Relaxed surfaces of MoTe (P63/m)

Miller indices refer to the conventional cell with roughly a = 9.1 Å, c = 4.6 Å. A slab's termination, or an adsorbate's site, needn't be the most stable one. Unless it was free, the lattice is the bulk crystal's, which may come from another functional.

A (10-10) slab (12 Mo and 12 Te atoms), relaxed in r2SCAN:
24
Lattice="4.5653 0 0 0 9.4039 0 0 0 29.0214" pbc="T T F"
Te 3.424 3.931 7.302
Te 1.141 7.047 8.206
Mo 1.141 4.341 8.966
Mo 3.424 5.81 9.388
Te 1.141 1.589 9.543
Mo 3.424 3.235 10.021
Mo 1.141 6.176 10.874
Te 3.424 7.818 11.355
Mo 1.141 3.595 11.506
Mo 3.424 5.066 11.934
Te 3.424 2.36 12.693
Te 1.141 5.477 13.596
Te 3.424 8.629 15.425
Te 1.141 2.342 16.329
Mo 1.141 9.04 17.088
Mo 3.424 1.107 17.515
Te 1.141 6.288 17.666
Mo 3.424 7.93 18.147
Mo 1.141 1.467 19.001
Te 3.424 3.113 19.479
Mo 1.141 8.296 19.633
Mo 3.424 0.361 20.056
Te 3.424 7.059 20.816
Te 1.141 0.771 21.719

A (13-40) slab (30 Mo and 30 Te atoms), relaxed in r2SCAN:
60
Lattice="4.5653 0 0 0 33.9063 0 0 0 30.1032" pbc="T T F"
Te 3.424 27.485 7.289
Te 1.141 24.655 8.871
Te 1.141 30.27 8.949
Mo 1.141 27.459 9.001
Te 3.424 2.644 9.651
Mo 3.424 26.128 9.746
Mo 3.424 28.776 9.782
Te 1.141 33.729 11.247
Te 1.141 5.441 11.292
Mo 1.141 26.105 11.274
Mo 1.141 28.754 11.312
Mo 1.141 2.632 11.366
Te 3.424 11.676 11.813
Mo 3.424 1.301 12.115
Mo 3.424 3.953 12.135
Te 3.424 24.608 12.111
Mo 3.424 27.415 12.06
Te 3.424 30.224 12.191
Te 1.141 14.518 13.381
Te 1.141 8.9 13.482
Mo 1.141 11.711 13.529
Mo 1.141 1.283 13.646
Mo 1.141 3.937 13.663
Te 1.141 27.395 13.772
Te 3.424 20.883 13.972
Mo 3.424 10.397 14.312
Mo 3.424 13.05 14.262
Mo 3.424 2.6 14.418
Te 3.424 5.409 14.536
Te 3.424 33.697 14.486
Te 1.141 18.064 15.568
Te 1.141 23.683 15.617
Mo 1.141 20.874 15.685
Mo 1.141 10.424 15.841
Mo 1.141 13.077 15.791
Te 1.141 2.591 16.131
Te 3.424 29.985 16.331
Mo 3.424 19.537 16.44
Mo 3.424 22.19 16.457
Mo 3.424 11.762 16.575
Te 3.424 14.573 16.621
Te 3.424 8.956 16.722
Te 1.141 27.156 17.912
Mo 1.141 19.521 17.968
Mo 1.141 22.173 17.988
Mo 1.141 29.965 18.043
Te 1.141 32.771 17.992
Te 1.141 11.798 18.29
Mo 3.424 20.842 18.737
Te 3.424 18.033 18.811
Mo 3.424 28.626 18.791
Mo 3.424 31.275 18.83
Te 3.424 23.65 18.856
Mo 1.141 28.604 20.321
Mo 1.141 31.252 20.358
Te 1.141 20.83 20.452
Mo 3.424 29.921 21.102
Te 3.424 27.11 21.154
Te 3.424 32.725 21.232
Te 1.141 29.894 22.814

A (12-30) slab (24 Mo and 24 Te atoms), relaxed in r2SCAN:
48
Lattice="4.5653 0 0 0 24.8804 0 0 0 30.2762" pbc="T T F"
Te 3.424 18.107 7.307
Te 1.141 15.154 8.646
Mo 1.141 17.937 9.011
Te 1.141 20.743 9.194
Mo 3.424 16.549 9.641
Mo 3.424 19.184 9.899
Te 3.424 2.071 10.407
Mo 1.141 16.398 11.162
Mo 1.141 19.035 11.422
Te 1.141 24.007 11.763
Te 3.424 14.836 11.872
Mo 1.141 1.916 12.114
Mo 3.424 17.638 12.056
Te 1.141 4.722 12.276
Te 3.424 20.426 12.421
Mo 3.424 0.527 12.75
Mo 3.424 3.168 12.991
Te 3.424 10.962 13.416
Te 1.141 17.475 13.76
Mo 1.141 0.382 14.275
Mo 1.141 3.025 14.512
Te 1.141 8.019 14.772
Te 3.424 23.705 14.988
Mo 1.141 10.81 15.122
Mo 3.424 1.63 15.154
Te 1.141 13.615 15.288
Te 3.424 4.421 15.504
Mo 3.424 9.415 15.764
Mo 3.424 12.058 16.002
Te 3.424 19.846 16.516
Te 1.141 1.478 16.86
Mo 1.141 9.273 17.285
Mo 1.141 11.913 17.526
Te 1.141 16.894 17.855
Te 3.424 7.718 18
Mo 3.424 10.524 18.162
Mo 1.141 19.683 18.22
Te 1.141 22.484 18.404
Te 3.424 13.314 18.513
Mo 3.424 18.286 18.854
Mo 3.424 20.922 19.114
Te 1.141 10.37 19.87
Mo 1.141 18.137 20.377
Mo 1.141 20.772 20.635
Te 3.424 16.578 21.083
Mo 3.424 19.383 21.265
Te 3.424 22.167 21.63
Te 1.141 19.214 22.969

A (11-20) slab (18 Mo and 18 Te atoms), relaxed in r2SCAN:
36
Lattice="4.5653 0 0 0 16.288 0 0 0 30.2185" pbc="T T F"
Te 3.424 9.054 7.315
Te 1.141 5.904 8.085
Mo 1.141 8.572 8.958
Mo 3.424 7.09 9.32
Te 1.141 11.295 9.657
Mo 3.424 9.633 10.062
Mo 1.141 6.661 10.788
Te 3.424 4.995 11.197
Mo 1.141 9.205 11.532
Mo 3.424 7.714 11.896
Te 3.424 0.909 11.997
Te 3.424 10.387 12.77
Te 1.141 14.048 12.768
Te 1.141 7.237 13.54
Mo 1.141 0.433 13.641
Mo 3.424 15.232 14.007
Te 1.141 3.155 14.341
Mo 3.424 1.491 14.744
Mo 1.141 14.797 15.475
Te 3.424 13.133 15.877
Mo 1.141 1.056 16.212
Mo 3.424 15.855 16.577
Te 3.424 9.051 16.679
Te 1.141 5.901 17.448
Te 3.424 2.24 17.45
Te 1.141 15.379 18.221
Mo 1.141 8.574 18.323
Mo 3.424 7.083 18.687
Te 1.141 11.293 19.022
Mo 3.424 9.628 19.431
Mo 1.141 6.655 20.156
Te 3.424 4.993 20.561
Mo 1.141 9.198 20.898
Mo 3.424 7.716 21.26
Te 3.424 10.385 22.133
Te 1.141 7.234 22.903
